Relaxed crystal structures

LuMn2O5 (Pbam), relaxed in r2SCAN+U:
{"group": "Pbam", "cell": {"a": 7.155, "b": 8.408, "c": 5.67}, "sites": [["Lu", "4g", 0.1357, 0.3299, 0], ["Mn", "4e", 0, 0, 0.2535], ["Mn", "4h", 0.0864, 0.652, 0.5], ["O", "4f", 0, 0.5, 0.2682], ["O", "4g", 0.1643, 0.0588, 0], ["O", "4h", 0.1501, 0.071, 0.5], ["O", "8i", 0.1102, 0.7942, 0.2397]]}

Lu2Mn3O6 (P-1), relaxed in r2SCAN+U:
{"group": "P-1", "cell": {"a": 5.483, "b": 5.644, "c": 5.684, "alpha": 100.59, "beta": 104.77, "gamma": 115.78}, "sites": [["Lu", "2i", 0.1783, 0.8284, 0.5214], ["Mn", "1a", 0, 0, 0], ["Mn", "2i", 0.3136, 0.6136, 0.0422], ["O", "2i", 0.0418, 0.4137, 0.2522], ["O", "2i", 0.2275, 0.2195, 0.7738], ["O", "2i", 0.3703, 0.0046, 0.2504]]}

Lu2Mn13O16 (C2/m), relaxed in r2SCAN+U:
{"group": "C2/m", "cell": {"a": 10.969, "b": 12.806, "c": 5.398, "beta": 109.11}, "sites": [["Lu", "4h", 0, 0.1243, 0.5], ["Mn", "2b", 0, 0.5, 0], ["Mn", "4g", 0, 0.2519, 0], ["Mn", "4h", 0, 0.3772, 0.5], ["Mn", "8j", 0.2473, 0.1224, 0.0075], ["Mn", "4i", 0.2516, 0, 0.4911], ["Mn", "4f", 0.25, 0.25, 0.5], ["O", "4i", 0.1297, 0, 0.7286], ["O", "8j", 0.1222, 0.2482, 0.7545], ["O", "4i", 0.1266, 0.5, 0.7508], ["O", "8j", 0.1326, 0.1351, 0.2647], ["O", "8j", 0.1225, 0.3771, 0.2483]]}

Lu2Mn2O5 (Cmcm), relaxed in r2SCAN+U:
{"group": "Cmcm", "cell": {"a": 3.126, "b": 10.433, "c": 13.399}, "sites": [["Lu", "4a", 0, 0, 0], ["Lu", "4c", 0, 0.5084, 0.25], ["Mn", "8f", 0, 0.2587, 0.1173], ["O", "4c", 0, 0.1553, 0.25], ["O", "8f", 0, 0.3657, 0.5506], ["O", "8f", 0, 0.092, 0.648]]}

Lu2Mn6O9 (Cmcm), relaxed in r2SCAN+U:
{"group": "Cmcm", "cell": {"a": 3.169, "b": 10.38, "c": 24.184}, "sites": [["Mn", "4c", 0, 0.0661, 0.25], ["Lu", "8f", 0, 0.8142, 0.1735], ["Mn", "8f", 0, 0.5484, 0.1124], ["Mn", "8f", 0, 0.2759, 0.0544], ["Mn", "4a", 0, 0, 0], ["O", "4c", 0, 0.707, 0.25], ["O", "8f", 0, 0.4537, 0.1918], ["O", "8f", 0, 0.1901, 0.1361], ["O", "8f", 0, 0.9108, 0.0846], ["O", "8f", 0, 0.636, 0.0274]]}

Lu2Mn7O10 (Cmc21), relaxed in r2SCAN+U:
{"group": "Cmc2_1", "cell": {"a": 3.166, "b": 10.371, "c": 26.563}, "sites": [["Lu", "4a", 0, 0.7071, 0.252], ["Lu", "4a", 0, 0.4594, 0.1735], ["Mn", "4a", 0, 0.1936, 0.1181], ["Mn", "4a", 0, 0.9203, 0.0651], ["Mn", "4a", 0, 0.6463, 0.0158], ["Mn", "4a", 0, 0.3724, 0.9649], ["Mn", "4a", 0, 0.0976, 0.9138], ["Mn", "4a", 0, 0.8205, 0.8648], ["Mn", "4a", 0, 0.551, 0.8132], ["O", "4a", 0, 0.3516, 0.2423], ["O", "4a", 0, 0.102, 0.1926], ["O", "4a", 0, 0.8354, 0.1413], ["O", "4a", 0, 0.5564, 0.0943], ["O", "4a", 0, 0.2821, 0.042], ["O", "4a", 0, 0.0097, -0.0079], ["O", "4a", 0, 0.7349, 0.9408], ["O", "4a", 0, 0.4636, 0.8918], ["O", "4a", 0, 0.1881, 0.8367], ["O", "4a", 0, 0.9061, 0.7941]]}

Lu2Mn6O9 (Cmc21), relaxed in r2SCAN+U:
{"group": "Cmc2_1", "cell": {"a": 3.149, "b": 10.395, "c": 24.119}, "sites": [["Lu", "4a", 0, 0.0567, 0.255], ["Mn", "4a", 0, 0.8129, 0.1777], ["Lu", "4a", 0, 0.556, 0.1113], ["Mn", "4a", 0, 0.2886, 0.0482], ["Mn", "4a", 0, 0.0166, 0.9911], ["Mn", "4a", 0, 0.7425, 0.9347], ["Mn", "4a", 0, 0.4664, 0.8806], ["Mn", "4a", 0, 0.1996, 0.8228], ["O", "4a", 0, 0.7013, 0.247], ["O", "4a", 0, 0.4592, 0.1908], ["O", "4a", 0, 0.1952, 0.133], ["O", "4a", 0, 0.9272, 0.078], ["O", "4a", 0, 0.6506, 0.025], ["O", "4a", 0, 0.3783, 0.967], ["O", "4a", 0, 0.1081, 0.9125], ["O", "4a", 0, 0.8337, 0.8528], ["O", "4a", 0, 0.5545, 0.8036]]}
